Relaxed point defects in FeCo2N3 (Imm2)

Each is one defect in a periodic cell, named by the atoms that it adds and removes. Nearby atoms may have rearranged, and its site needn't be the most stable one. Unless it was free, the lattice is the bulk crystal's, which may come from another functional.

Cu in place of one Co atom (Co31CuFe16N48, net moment 23.8 μB), relaxed in r2SCAN:
96
Lattice="5.9352 0 -8.5748 5.9352 0 8.5748 -5.9352 -8.8996 0" pbc="T T T"
Fe 5.938 -0.031 -8.474
N 2.958 -4.453 -7.397
Co 1.503 -7.515 -6.451
Co 4.443 -1.416 -6.484
Fe 4.455 -4.452 -6.363
Fe 1.481 -4.413 -6.335
N 1.491 -5.951 -5.425
N 4.479 -2.939 -5.416
N 4.459 -0.023 -5.245
N 7.417 -0.023 -5.246
Co 0.002 -5.856 -4.36
Co 2.988 -5.873 -4.352
Co 5.937 -3.059 -4.307
Co 3.006 -3.015 -4.33
Fe 2.963 -0.007 -4.219
Fe 5.938 -0.009 -4.202
Fe 8.912 -0.007 -4.219
N 0.003 -7.38 -3.283
N 2.939 -7.396 -3.286
N 5.938 -1.523 -3.261
N 2.908 -4.449 -3.15
N 2.966 -1.501 -3.248
N 0.003 -4.454 -3.125
N 5.938 -4.461 -3.079
Co -1.469 -7.505 -2.188
Co 1.474 -7.505 -2.188
Co 4.416 -7.463 -2.208
Co 1.475 -1.39 -2.179
Co 4.459 -1.446 -2.176
Co 7.416 -1.445 -2.176
Fe 4.384 -4.456 -2.12
Fe -1.463 -4.444 -2.058
Fe 1.468 -4.444 -2.057
N 4.383 -5.943 -1.167
N -1.457 -5.97 -1.139
N 1.462 -5.97 -1.139
N 4.463 -2.982 -1.119
N 7.412 -2.981 -1.118
N 1.489 -2.925 -1.125
N -4.464 -8.867 -0.97
N 4.469 -8.867 -0.97
N 4.449 -0.015 -0.971
N 7.427 -0.015 -0.97
Co -2.936 -5.851 -0.063
Co 2.941 -5.851 -0.063
Co 0.003 -3.045 -0.062
Co 0.003 -5.853 -0.041
Cu 5.938 -5.872 -0.018
Co 2.975 -3.049 -0.049
Co 5.937 -2.97 0.009
Co 8.901 -3.049 -0.05
Fe -2.977 -8.891 0.068
Fe 0.003 -8.892 0.07
Fe 2.982 -8.891 0.068
N -2.979 -7.377 1.011
N 0.003 -7.383 1.018
N 2.984 -7.377 1.011
N 0.003 -1.545 1.034
N 2.966 -1.512 1.001
N 8.909 -1.512 1.001
N 5.937 -7.479 1.097
N 5.938 -1.451 1.074
N 2.983 -4.453 1.178
N 0.003 -4.443 1.167
N 5.938 -4.377 1.221
Co -1.49 -7.481 2.095
Co 1.496 -7.481 2.095
Co 4.437 -7.515 2.124
Co 1.497 -1.417 2.091
Co 4.426 -1.407 2.106
Co 7.45 -1.407 2.106
Fe 1.485 -4.452 2.213
Fe 4.46 -4.413 2.24
N 4.45 -5.951 3.148
N -1.463 -5.96 3.158
N 1.468 -5.959 3.159
N 1.462 -2.939 3.159
N 4.438 -2.916 3.197
N 7.438 -2.917 3.197
N -1.468 -8.895 3.318
N 1.473 -8.895 3.319
Co 2.954 -5.873 4.223
Co 2.934 -3.014 4.245
Co 5.938 -3.037 4.242
Co 0.002 -5.858 4.268
Fe 0.002 -8.883 4.384
N 0.003 -7.381 5.341
N 3.001 -7.396 5.289
N 2.975 -1.501 5.327
N 5.938 -1.509 5.307
N 3.031 -4.449 5.425
Co 1.524 -7.464 6.367
Co 4.466 -1.389 6.396
Fe 1.556 -4.456 6.456
N 1.558 -5.943 7.407
N 4.451 -2.925 7.449

Cu in place of one Fe atom (Co32CuFe15N48, net moment 23.8 μB), relaxed in r2SCAN:
96
Lattice="5.9352 0 -8.5748 5.9352 0 8.5748 -5.9352 -8.8996 0" pbc="T T T"
Cu 5.935 0 -8.5
N 2.968 -4.45 -7.412
Co 1.46 -7.403 -6.438
Fe 4.444 -4.475 -6.36
Fe 1.491 -4.425 -6.36
Co 4.475 -1.496 -6.438
N 1.496 -5.904 -5.372
N 4.44 -2.996 -5.372
N 4.45 0 -5.311
N 7.42 0 -5.311
Co 0 -5.873 -4.314
Co 2.995 -5.856 -4.323
Co 2.94 -3.043 -4.323
Co 5.935 -3.026 -4.314
Fe 2.962 0 -4.261
Fe 5.935 0 -4.266
Fe 8.909 0 -4.261
N 0 -7.416 -3.275
N 2.944 -7.395 -3.3
N 2.991 -1.505 -3.3
N 5.935 -1.484 -3.275
N 0 -4.452 -3.112
N 2.968 -4.45 -3.101
N 5.935 -4.448 -3.112
Co -1.487 -7.466 -2.188
Co 1.487 -7.466 -2.188
Co 4.404 -7.483 -2.211
Co 1.531 -1.417 -2.211
Co 4.448 -1.433 -2.188
Co 7.422 -1.433 -2.188
Fe 4.461 -4.467 -2.063
Fe 7.409 -4.467 -2.063
Fe -1.474 -4.433 -2.063
Fe 1.474 -4.433 -2.063
N 4.477 -5.982 -1.111
N -1.486 -5.942 -1.118
N 1.486 -5.942 -1.118
N 4.449 -2.958 -1.118
N 7.421 -2.958 -1.118
N 1.459 -2.918 -1.111
N 1.594 0 -1.055
N 10.276 0 -1.055
N 4.505 0 -1
N 7.365 0 -1
Co -2.985 -5.883 -0.043
Co 0 -5.87 -0.049
Co 2.985 -5.883 -0.043
Co 5.935 -5.814 -0.008
Co 0 -3.085 -0.008
Co 2.951 -3.016 -0.043
Co 5.935 -3.029 -0.049
Co 8.92 -3.016 -0.043
Fe 3.016 0 0.02
Fe 8.855 0 0.02
Fe 5.935 0 0.103
N -3.004 -7.417 1.016
N 0 -7.384 1.034
N 3.004 -7.417 1.016
N 2.931 -1.483 1.016
N 5.935 -1.515 1.034
N 8.939 -1.483 1.016
N 5.935 -7.259 1.081
N 0 -1.64 1.081
N 0 -4.491 1.185
N 2.968 -4.45 1.163
N 5.935 -4.409 1.185
Co -1.506 -7.496 2.086
Co 1.506 -7.496 2.086
Co 4.475 -7.403 2.137
Co 1.46 -1.496 2.137
Co 4.429 -1.404 2.086
Co 7.441 -1.404 2.086
Fe 1.491 -4.475 2.215
Fe 4.444 -4.425 2.215
N -1.471 -5.979 3.162
N 1.471 -5.979 3.162
N 4.44 -5.904 3.203
N 1.496 -2.996 3.203
N 4.464 -2.921 3.162
N 7.406 -2.921 3.162
N 4.479 0 3.305
N 7.392 0 3.305
Co 0 -5.884 4.272
Co 2.94 -5.856 4.251
Co 2.995 -3.043 4.251
Co 5.935 -3.016 4.272
Fe 5.935 0 4.382
N 2.991 -7.395 5.275
N 2.944 -1.505 5.275
N 0 -7.41 5.354
N 5.935 -1.489 5.354
N 2.968 -4.45 5.474
Co 1.531 -7.483 6.363
Co 4.404 -1.417 6.363
N 1.459 -5.982 7.464
N 4.477 -2.918 7.464

Cu in place of one N atom (Co32CuFe16N47, net moment 22.4 μB), relaxed in r2SCAN:
96
Lattice="5.9352 0 -8.5748 5.9352 0 8.5748 -5.9352 -8.8996 0" pbc="T T T"
N 3.129 -4.45 -7.39
Co 1.457 -7.382 -6.48
Co 4.47 -1.388 -6.476
Fe 4.536 -4.45 -6.276
Fe 1.798 -4.45 -6.195
N 4.498 -2.903 -5.393
N -1.509 -8.845 -5.286
N 1.509 -8.845 -5.286
N 1.582 -5.941 -5.304
Co 0 -5.83 -4.39
Fe 0 -8.813 -4.271
Co 3.063 -5.856 -4.26
Co 5.935 -3.06 -4.309
Co 3.063 -3.044 -4.26
Fe 2.968 0 -4.208
Fe 8.903 0 -4.208
N 5.935 -1.459 -3.377
N 0 -7.319 -3.289
N 2.995 -7.411 -3.226
N 2.995 -1.488 -3.226
N 0 -4.45 -3.102
N 5.935 -4.45 -3.084
N 2.986 -4.45 -3.049
Co 4.527 -7.569 -2.224
Co -1.459 -7.451 -2.192
Co 1.459 -7.451 -2.192
Co 1.459 -1.448 -2.192
Co 4.527 -1.33 -2.224
Co 7.343 -1.33 -2.224
Fe -1.478 -4.45 -2.035
Fe 1.478 -4.45 -2.035
Fe 4.478 -4.45 -2.029
Fe 7.393 -4.45 -2.029
N 4.428 -6.046 -1.206
N 4.428 -2.854 -1.206
N 7.443 -2.854 -1.206
N -1.55 -5.948 -1.081
N 1.55 -5.948 -1.081
N 1.55 -2.952 -1.081
N -1.547 -8.846 -0.993
N 1.547 -8.846 -0.993
N 1.547 -0.053 -0.993
N 10.324 -0.053 -0.993
Co 5.935 -6.247 -0.285
Co 5.935 -2.652 -0.285
Co 0 -5.865 -0.093
Co 0 -3.035 -0.093
Fe 0 -8.835 -0.038
Co -3.073 -5.843 -0.004
Co 3.073 -5.843 -0.004
Co 3.073 -3.057 -0.004
Co 8.798 -3.057 -0.004
Fe 0 -0.065 -0.038
Fe 2.968 0 0.109
Fe 8.903 0 0.109
N 5.935 -7.518 0.984
N -2.96 -7.382 1.04
N 0 -7.376 0.984
N 2.96 -7.382 1.04
Cu 5.935 -4.45 1.027
N 0 -1.524 0.984
N 2.96 -1.517 1.04
N 8.91 -1.517 1.04
N 5.935 -1.382 0.984
N 0 -4.45 1.146
N 2.806 -4.45 1.185
Co -1.465 -7.512 2.099
Co 1.465 -7.512 2.099
Co 4.478 -7.382 2.095
Co 4.478 -1.518 2.095
Co 7.392 -1.518 2.095
Co 1.465 -1.388 2.099
Fe 1.4 -4.45 2.299
Fe 4.137 -4.45 2.379
N -1.437 -5.997 3.182
N 1.437 -5.997 3.182
N 1.437 -2.903 3.182
N 4.353 -5.941 3.271
N 4.353 -2.958 3.271
N 7.517 -2.958 3.271
N 4.426 -0.054 3.289
N 7.445 -0.054 3.289
Co 5.935 -3.07 4.185
Co 2.873 -5.856 4.314
Co 0 -5.84 4.266
Co 2.873 -3.044 4.314
Fe 5.935 -0.087 4.304
N 0 -7.441 5.198
N 2.94 -7.411 5.349
N 5.935 -1.581 5.286
N 2.94 -1.488 5.349
N 2.949 -4.45 5.526
Co 1.408 -7.569 6.351
Co 4.476 -1.448 6.383
N 1.507 -6.046 7.369
N 4.385 -2.952 7.493
